Relaxed structures from a DFT study of Sn on Al's site at the 1/2⟨110⟩ 60° dislocation in Al (Fm-3m)

They can include metastable forms and reference structures, such as a clean host or a free molecule. Learned potentials proposed many of the starting structures, and made any amorphous part.

The defect in the dipole's cell (Al629Sn), relaxed in PBEsol with the first 423 atoms held:
630
Lattice="43.3893 0 -0.7098 1.2841 27.7781 0.7352 0 0 8.5178" pbc="T T T"
Al 42.283 10.453 -0.291
Al 39.009 12.646 -0.262
Al 27.617 3.15 -0.191
Al 22.583 3.271 -0.233
Al 24.313 5.518 -0.17
Al 40.767 8.048 -0.192
Al 37.442 10.248 -0.186
Al 36.067 0.99 -0.058
Al 32.639 3.179 -0.118
Al 37.671 3.33 -0.068
Al 29.294 5.449 -0.14
Al 34.268 5.519 -0.109
Al 39.254 5.678 -0.104
Al 26.018 7.792 -0.125
Al 30.944 7.769 -0.119
Al 21.109 7.94 -0.125
Al 35.867 7.873 -0.133
Al 41.154 1.187 -0.003
Al 42.734 3.523 -0.03
Al 2.209 8.272 0.344
Al 3.698 10.674 0.251
Al 0.896 5.864 0.652
Al 2.873 1.386 0.794
Al 4.491 3.717 0.83
Al 39.265 24.295 0.781
Al 44.328 24.488 0.819
Al 40.845 26.63 0.753
Al 41.233 19.77 0.943
Al 42.745 22.14 0.854
Al 8.019 1.49 0.991
Al 42.991 15.171 1.014
Al 39.718 17.365 1.043
Al 18.273 1.177 1.109
Al 13.153 1.408 1.09
Al 9.747 3.768 1.118
Al 6.125 5.994 1.135
Al 41.42 12.756 1.096
Al 38.171 14.949 1.142
Al 25.104 3.194 1.203
Al 20.053 3.373 1.179
Al 14.944 3.61 1.175
Al 21.814 5.596 1.242
Al 43.195 8.152 1.166
Al 39.868 10.345 1.187
Al 36.594 12.546 1.214
Al 33.527 0.907 1.316
Al 30.129 3.143 1.265
Al 35.153 3.246 1.332
Al 26.805 5.466 1.262
Al 31.78 5.468 1.298
Al 36.758 5.592 1.316
Al 16.768 5.804 1.251
Al 41.759 5.77 1.322
Al 11.492 6.012 1.274
Al 28.48 7.762 1.299
Al 33.406 7.808 1.298
Al 23.559 7.853 1.292
Al 18.676 8.045 1.302
Al 38.322 7.954 1.264
Al 13.914 8.303 1.338
Al 35.008 10.167 1.269
Al 38.609 1.086 1.392
Al 40.196 3.424 1.367
Al 9.278 8.399 1.398
Al 15.6 10.571 1.396
Al 17.28 12.84 1.433
Al 10.841 10.766 1.463
Al 12.485 13.056 1.479
Al 14.131 15.335 1.505
Al 9.285 15.421 1.545
Al 15.8 17.611 1.541
Al 2.543 26.828 1.519
Al 4.59 8.361 1.597
Al 6.091 10.733 1.584
Al 7.673 13.087 1.55
Al 4.438 15.35 1.617
Al 1.169 17.57 1.647
Al 6.042 17.709 1.586
Al 10.927 17.733 1.557
Al 2.744 19.945 1.594
Al 12.593 20.028 1.586
Al 7.667 20.05 1.58
Al 4.342 22.299 1.57
Al 14.298 22.302 1.631
Al 9.317 22.37 1.6
Al 5.97 24.639 1.578
Al 7.621 26.969 1.622
Al 2.851 12.971 1.67
Al 16.026 24.549 1.694
Al 10.992 24.67 1.651
Al 12.698 26.944 1.728
Al 1.298 10.569 1.763
Al 17.784 26.762 1.766
Al 1.9 3.621 2.147
Al 38.295 26.529 2.14
Al 0.314 1.288 2.159
Al 3.465 5.945 2.217
Al 41.802 24.394 2.223
Al 43.389 26.731 2.198
Al 5.437 1.463 2.298
Al 43.678 19.864 2.326
Al 40.24 22.048 2.268
Al 7.12 3.751 2.441
Al 43.83 12.869 2.449
Al 42.132 17.473 2.403
Al 38.805 19.665 2.425
Al 15.714 1.298 2.523
Al 10.59 1.477 2.476
Al 42.283 10.453 2.548
Al 40.58 15.061 2.495
Al 27.617 3.15 2.649
Al 22.583 3.271 2.606
Al 17.508 3.488 2.596
Al 12.357 3.721 2.583
Al 40.767 8.048 2.648
Al 39.009 12.646 2.577
Al 32.639 3.179 2.722
Al 29.294 5.449 2.7
Al 24.312 5.518 2.669
Al 34.268 5.519 2.73
Al 19.304 5.694 2.663
Al 39.254 5.678 2.736
Al 14.176 5.92 2.684
Al 8.78 6.023 2.666
Al 26.018 7.792 2.714
Al 30.943 7.769 2.72
Al 21.109 7.94 2.714
Al 35.867 7.873 2.706
Al 16.274 8.166 2.736
Al 37.442 10.248 2.653
Al 36.067 0.99 2.781
Al 41.154 1.187 2.837
Al 37.671 3.33 2.771
Al 42.734 3.523 2.809
Al 11.592 8.408 2.785
Al 17.988 10.436 2.791
Al 13.221 10.698 2.846
Al 6.946 8.365 2.88
Al 8.466 10.761 2.934
Al 14.886 12.964 2.875
Al 10.078 13.096 2.929
Al 11.711 15.399 2.942
Al 5.264 13.044 3.023
Al 6.861 15.402 2.995
Al 3.602 17.651 3.031
Al 8.484 17.739 2.988
Al 13.367 17.689 2.969
Al 5.204 20.01 3.003
Al 15.051 19.967 3.008
Al 10.131 20.057 3.002
Al 1.852 22.226 2.984
Al 6.83 22.35 3.002
Al 11.806 22.353 3.037
Al 3.457 24.572 2.968
Al 8.481 24.676 3.034
Al 5.082 26.911 2.983
Al 3.698 10.674 3.091
Al 2.017 15.271 3.087
Al 13.506 24.626 3.097
Al 10.161 26.978 3.105
Al 2.209 8.272 3.184
Al 15.237 26.868 3.173
Al 0.896 5.864 3.491
Al 2.873 1.386 3.633
Al 39.265 24.295 3.62
Al 40.845 26.63 3.592
Al 4.491 3.717 3.669
Al 42.745 22.14 3.694
Al 44.328 24.488 3.658
Al 8.019 1.49 3.83
Al 41.233 19.77 3.782
Al 18.273 1.177 3.948
Al 13.153 1.408 3.929
Al 41.42 12.756 3.935
Al 42.991 15.171 3.853
Al 39.718 17.365 3.882
Al 25.104 3.194 4.042
Al 20.053 3.373 4.018
Al 14.944 3.61 4.014
Al 9.747 3.768 3.958
Al 6.125 5.994 3.974
Al 43.195 8.152 4.005
Al 39.868 10.345 4.027
Al 38.171 14.949 3.981
Al 30.129 3.143 4.105
Al 26.805 5.466 4.102
Al 31.78 5.468 4.137
Al 21.814 5.596 4.082
Al 16.768 5.804 4.09
Al 11.492 6.012 4.114
Al 28.48 7.762 4.138
Al 33.406 7.808 4.137
Al 23.559 7.853 4.131
Al 18.676 8.045 4.142
Al 38.322 7.954 4.104
Al 35.008 10.167 4.108
Al 36.594 12.546 4.053
Al 33.527 0.907 4.155
Al 38.609 1.086 4.231
Al 35.153 3.246 4.171
Al 40.196 3.424 4.206
Al 36.758 5.592 4.155
Al 41.759 5.77 4.161
Al 13.914 8.303 4.177
Al 9.278 8.399 4.238
Al 15.6 10.571 4.235
Al 10.841 10.766 4.302
Al 17.28 12.84 4.272
Al 12.485 13.056 4.318
Al 14.131 15.335 4.344
Al 4.59 8.361 4.436
Al 6.091 10.733 4.423
Al 7.673 13.087 4.389
Al 9.285 15.421 4.384
Al 15.8 17.611 4.38
Al 6.042 17.709 4.425
Al 10.927 17.733 4.397
Al 2.744 19.945 4.433
Al 12.593 20.028 4.425
Al 7.667 20.05 4.419
Al 4.342 22.299 4.409
Al 9.317 22.37 4.44
Al 5.97 24.639 4.417
Al 2.543 26.828 4.358
Al 2.851 12.971 4.509
Al 4.438 15.35 4.456
Al 1.169 17.57 4.487
Al 14.298 22.302 4.47
Al 16.026 24.549 4.533
Al 10.992 24.67 4.49
Al 7.621 26.969 4.461
Al 1.298 10.569 4.602
Al 17.784 26.762 4.605
Al 12.698 26.944 4.567
Al 0.314 1.288 4.998
Al 1.9 3.621 4.986
Al 38.295 26.529 4.98
Al 43.389 26.731 5.037
Al 5.437 1.463 5.137
Al 3.465 5.945 5.056
Al 40.24 22.048 5.107
Al 41.802 24.394 5.062
Al 42.132 17.473 5.243
Al 43.678 19.864 5.165
Al 10.59 1.477 5.316
Al 7.12 3.751 5.281
Al 43.83 12.869 5.289
Al 40.58 15.061 5.334
Al 38.805 19.665 5.265
Al 15.714 1.298 5.362
Al 22.583 3.271 5.445
Al 17.508 3.488 5.436
Al 12.357 3.721 5.422
Al 42.283 10.453 5.387
Al 39.009 12.646 5.417
Al 27.617 3.15 5.488
Al 29.294 5.449 5.539
Al 24.312 5.518 5.508
Al 19.304 5.694 5.502
Al 14.176 5.92 5.523
Al 8.78 6.023 5.506
Al 35.867 7.873 5.545
Al 40.767 8.048 5.487
Al 37.442 10.248 5.493
Al 36.067 0.99 5.62
Al 32.639 3.179 5.561
Al 37.671 3.33 5.61
Al 42.734 3.523 5.648
Al 34.268 5.519 5.57
Al 39.254 5.678 5.575
Al 26.018 7.792 5.553
Al 30.944 7.769 5.56
Al 21.109 7.94 5.553
Al 16.274 8.166 5.576
Al 11.592 8.408 5.624
Al 17.988 10.436 5.63
Al 41.154 1.187 5.676
Al 6.946 8.365 5.72
Al 13.221 10.698 5.685
Al 14.886 12.964 5.714
Al 8.466 10.761 5.773
Al 10.078 13.096 5.768
Al 6.861 15.402 5.835
Al 11.711 15.399 5.781
Al 8.484 17.739 5.827
Al 13.367 17.689 5.809
Al 5.204 20.01 5.842
Al 15.051 19.967 5.847
Al 10.131 20.057 5.841
Al 1.852 22.226 5.823
Al 6.83 22.35 5.841
Al 3.457 24.572 5.807
Al 5.082 26.911 5.823
Al 3.698 10.674 5.93
Al 5.264 13.044 5.863
Al 2.017 15.271 5.926
Al 3.602 17.651 5.871
Al 11.806 22.353 5.877
Al 13.506 24.626 5.936
Al 8.481 24.676 5.873
Al 10.161 26.978 5.945
Al 2.209 8.272 6.023
Al 15.237 26.868 6.012
Al 0.896 5.864 6.33
Al 40.845 26.63 6.432
Al 2.873 1.386 6.472
Al 4.491 3.717 6.508
Al 42.745 22.14 6.533
Al 39.265 24.295 6.459
Al 44.328 24.488 6.497
Al 41.233 19.77 6.622
Al 8.019 1.49 6.669
Al 42.991 15.171 6.692
Al 39.718 17.365 6.722
Al 18.273 1.177 6.787
Al 13.153 1.408 6.769
Al 9.747 3.768 6.797
Al 6.125 5.994 6.814
Al 43.195 8.152 6.845
Al 41.42 12.756 6.775
Al 38.171 14.949 6.82
Al 30.129 3.143 6.944
Al 25.104 3.194 6.882
Al 20.053 3.373 6.858
Al 14.944 3.61 6.853
Al 26.805 5.466 6.941
Al 21.814 5.596 6.921
Al 16.768 5.804 6.929
Al 38.322 7.954 6.943
Al 35.008 10.167 6.948
Al 39.868 10.345 6.866
Al 36.594 12.546 6.893
Al 33.527 0.907 6.995
Al 35.153 3.246 7.01
Al 40.196 3.424 7.046
Al 31.78 5.468 6.976
Al 36.758 5.592 6.995
Al 41.759 5.77 7
Al 11.493 6.012 6.953
Al 28.48 7.762 6.977
Al 33.406 7.808 6.976
Al 23.559 7.853 6.971
Al 18.676 8.045 6.981
Al 13.914 8.303 7.016
Al 38.609 1.086 7.071
Al 9.278 8.399 7.077
Al 15.6 10.571 7.074
Al 10.841 10.766 7.142
Al 17.28 12.84 7.112
Al 7.673 13.087 7.228
Al 12.485 13.056 7.157
Al 14.131 15.335 7.183
Al 9.285 15.421 7.223
Al 15.8 17.611 7.219
Al 10.927 17.733 7.236
Al 4.342 22.299 7.248
Al 2.543 26.828 7.197
Al 4.59 8.361 7.275
Al 6.091 10.733 7.262
Al 2.851 12.971 7.348
Al 4.438 15.35 7.295
Al 1.169 17.57 7.326
Al 6.042 17.709 7.265
Al 2.744 19.945 7.273
Al 12.593 20.028 7.264
Al 7.667 20.05 7.258
Al 14.298 22.302 7.31
Al 9.317 22.37 7.279
Al 5.97 24.639 7.256
Al 10.992 24.67 7.33
Al 7.621 26.969 7.301
Al 1.298 10.569 7.442
Al 16.026 24.549 7.372
Al 17.784 26.762 7.445
Al 12.698 26.944 7.406
Al 0.314 1.288 7.838
Al 1.9 3.621 7.826
Al 38.295 26.529 7.819
Al 3.465 5.945 7.895
Al 40.24 22.048 7.947
Al 41.802 24.394 7.901
Al 43.389 26.731 7.876
Al 5.437 1.463 7.977
Al 43.678 19.864 8.005
Al 7.12 3.751 8.12
Al 43.83 12.869 8.128
Al 42.132 17.473 8.082
Al 38.805 19.665 8.104
Al 15.714 1.298 8.202
Al 10.59 1.477 8.155
Al 40.58 15.061 8.174
Al 17.508 3.488 8.275
Al 12.357 3.721 8.262
Al 19.304 5.694 8.341
Al 8.78 6.023 8.345
Al 14.176 5.92 8.362
Al 16.274 8.166 8.415
Al 11.592 8.408 8.464
Al 17.988 10.436 8.47
Al 13.221 10.698 8.524
Al 6.946 8.365 8.559
Al 8.466 10.761 8.613
Al 14.886 12.964 8.553
Al 10.078 13.096 8.607
Al 11.711 15.399 8.621
Al 13.367 17.689 8.648
Al 3.457 24.572 8.647
Al 5.264 13.044 8.702
Al 6.861 15.402 8.674
Al 3.602 17.651 8.71
Al 8.484 17.739 8.667
Al 5.204 20.01 8.681
Al 15.051 19.967 8.687
Al 10.131 20.057 8.68
Al 1.852 22.226 8.663
Al 6.83 22.35 8.681
Al 11.806 22.353 8.716
Al 8.481 24.676 8.713
Al 5.082 26.911 8.662
Al 2.017 15.271 8.766
Al 13.506 24.626 8.776
Al 10.161 26.978 8.784
Al 15.237 26.868 8.852
Al 25.912 0.884 -0.264
Al 20.822 1.06 -0.304
Al 30.996 0.856 -0.161
Al 34.175 12.465 -0.157
Al 27.685 10.082 -0.098
Al 32.57 10.106 -0.126
Al 22.81 10.205 -0.08
Al 29.329 12.388 -0.086
Al 30.941 14.725 -0.091
Al 24.477 12.474 -0.045
Al 26.126 14.736 -0.02
Al 27.779 17 0.01
Al 29.411 19.405 0.108
Al 24.612 19.512 0.175
Al 32.487 21.824 0.317
Al 27.142 21.946 0.273
Al 23.661 24.216 0.293
Al 28.902 24.095 0.364
Al 25.449 26.434 0.373
Al 30.61 26.347 0.476
Al 34.118 24.102 0.623
Al 35.739 26.432 0.665
Al 37.714 21.955 0.804
Al 23.365 0.964 1.125
Al 36.412 19.543 1.121
Al 28.454 0.849 1.198
Al 34.921 17.138 1.21
Al 25.243 10.127 1.331
Al 30.129 10.075 1.311
Al 31.754 12.41 1.302
Al 33.352 14.769 1.275
Al 20.391 10.312 1.352
Al 26.901 12.409 1.358
Al 22.07 12.582 1.392
Al 28.539 14.702 1.373
Al 23.727 14.856 1.422
Al 30.16 17.039 1.37
Al 25.395 17.135 1.443
Al 31.716 19.446 1.429
Al 18.935 15.107 1.467
Al 20.612 17.373 1.507
Al 27.017 19.465 1.571
Al 22.289 19.646 1.579
Al 17.492 19.881 1.586
Al 29.825 21.807 1.642
Al 24.454 21.915 1.626
Al 19.306 22.127 1.639
Al 26.242 24.157 1.737
Al 21.099 24.333 1.706
Al 28.028 26.364 1.836
Al 22.889 26.527 1.781
Al 31.492 24.072 1.859
Al 33.177 26.357 2
Al 35.147 21.877 2.065
Al 36.71 24.198 2.149
Al 20.822 1.061 2.535
Al 37.317 17.245 2.539
Al 25.913 0.885 2.575
Al 35.763 14.844 2.631
Al 30.993 0.853 2.678
Al 27.685 10.08 2.742
Al 32.57 10.107 2.714
Al 34.175 12.465 2.683
Al 30.948 14.716 2.748
Al 32.539 17.074 2.717
Al 34.053 19.454 2.709
Al 22.811 10.207 2.758
Al 29.33 12.383 2.753
Al 24.48 12.481 2.792
Al 19.671 12.704 2.831
Al 26.128 14.766 2.815
Al 27.777 17.053 2.823
Al 21.329 14.973 2.864
Al 16.538 15.234 2.907
Al 23.006 17.241 2.899
Al 18.213 17.502 2.946
Al 29.369 19.411 2.891
Al 24.663 19.523 2.97
Al 19.905 19.773 2.999
Al 27.11 21.863 3.055
Al 21.848 22.02 3.053
Al 16.796 22.226 3.058
Al 23.658 24.218 3.133
Al 18.556 24.448 3.123
Al 32.492 21.828 3.154
Al 28.866 24.075 3.206
Al 25.443 26.448 3.21
Al 20.335 26.644 3.193
Al 30.601 26.338 3.315
Al 34.124 24.103 3.462
Al 35.74 26.433 3.504
Al 37.714 21.955 3.643
Al 28.454 0.849 4.036
Al 23.366 0.963 3.968
Al 36.416 19.542 3.965
Al 31.754 12.411 4.144
Al 33.353 14.768 4.117
Al 34.923 17.137 4.052
Al 25.243 10.128 4.168
Al 30.129 10.075 4.151
Al 20.391 10.311 4.191
Al 26.901 12.412 4.191
Al 22.07 12.58 4.229
Al 28.538 14.707 4.2
Al 30.162 17.037 4.189
Al 31.712 19.445 4.241
Al 23.726 14.853 4.261
Al 18.935 15.106 4.305
Al 25.392 17.126 4.289
Al 20.61 17.371 4.344
Al 27.028 19.428 4.3
Al 22.286 19.642 4.394
Al 17.492 19.881 4.427
Al 29.825 21.801 4.476
Al 24.458 21.911 4.469
Al 19.306 22.127 4.478
Al 21.099 24.333 4.547
Al 26.227 24.172 4.552
Al 22.888 26.528 4.621
Al 31.497 24.069 4.696
Al 28.027 26.365 4.674
Al 33.179 26.357 4.838
Al 35.146 21.873 4.905
Al 36.71 24.197 4.989
Al 25.912 0.884 5.415
Al 20.822 1.061 5.375
Al 37.318 17.245 5.38
Al 30.997 0.856 5.518
Al 34.175 12.465 5.523
Al 35.763 14.844 5.471
Al 34.041 19.453 5.549
Al 27.685 10.082 5.58
Al 32.57 10.106 5.553
Al 22.81 10.205 5.597
Al 29.329 12.39 5.591
Al 24.478 12.476 5.63
Al 30.94 14.727 5.589
Al 27.782 17.004 5.64
Al 32.526 17.08 5.558
Al 19.67 12.702 5.67
Al 26.125 14.74 5.651
Al 21.325 14.968 5.703
Al 16.539 15.234 5.746
Al 22.99 17.226 5.737
Al 29.411 19.379 5.674
Al 18.214 17.503 5.785
Al 24.608 19.488 5.758
Al 19.914 19.772 5.84
Al 27.152 21.968 5.831
Al 21.844 22.013 5.889
Al 16.796 22.226 5.898
Al 32.49 21.821 5.992
Al 28.91 24.098 6.048
Al 23.659 24.216 5.972
Al 18.556 24.447 5.962
Al 20.334 26.644 6.033
Al 25.447 26.437 6.055
Al 30.612 26.348 6.155
Al 34.12 24.101 6.3
Al 35.74 26.432 6.343
Al 37.714 21.955 6.482
Al 23.366 0.962 6.806
Al 36.412 19.543 6.802
Al 28.452 0.849 6.876
Al 34.919 17.139 6.89
Al 25.243 10.127 7.008
Al 30.128 10.076 6.99
Al 20.39 10.31 7.031
Al 26.901 12.406 7.033
Al 31.752 12.412 6.982
Al 28.536 14.702 7.045
Al 33.349 14.771 6.956
Al 30.142 17.053 7.046
Al 22.066 12.573 7.07
Al 23.716 14.833 7.1
Al 18.936 15.107 7.146
Al 25.366 17.056 7.123
Al 31.688 19.45 7.096
Al 20.612 17.375 7.186
Sn 27.02 19.517 7.191
Al 22.306 19.643 7.244
Al 17.494 19.881 7.266
Al 29.847 21.793 7.315
Al 24.429 21.899 7.301
Al 19.308 22.126 7.317
Al 26.242 24.136 7.403
Al 21.098 24.332 7.385
Al 31.5 24.071 7.537
Al 28.022 26.36 7.512
Al 22.889 26.526 7.46
Al 35.143 21.875 7.744
Al 33.18 26.358 7.678
Al 36.709 24.197 7.828
Al 37.317 17.245 8.218
Al 35.762 14.844 8.309
Al 32.526 17.082 8.395
Al 34.039 19.455 8.385
Al 19.671 12.703 8.51
Al 21.327 14.971 8.545
Al 16.539 15.234 8.585
Al 22.997 17.232 8.578
Al 18.214 17.503 8.625
Al 19.915 19.772 8.677
Al 21.845 22.014 8.731
Al 16.796 22.226 8.737
Al 18.556 24.447 8.801
Al 20.334 26.644 8.871
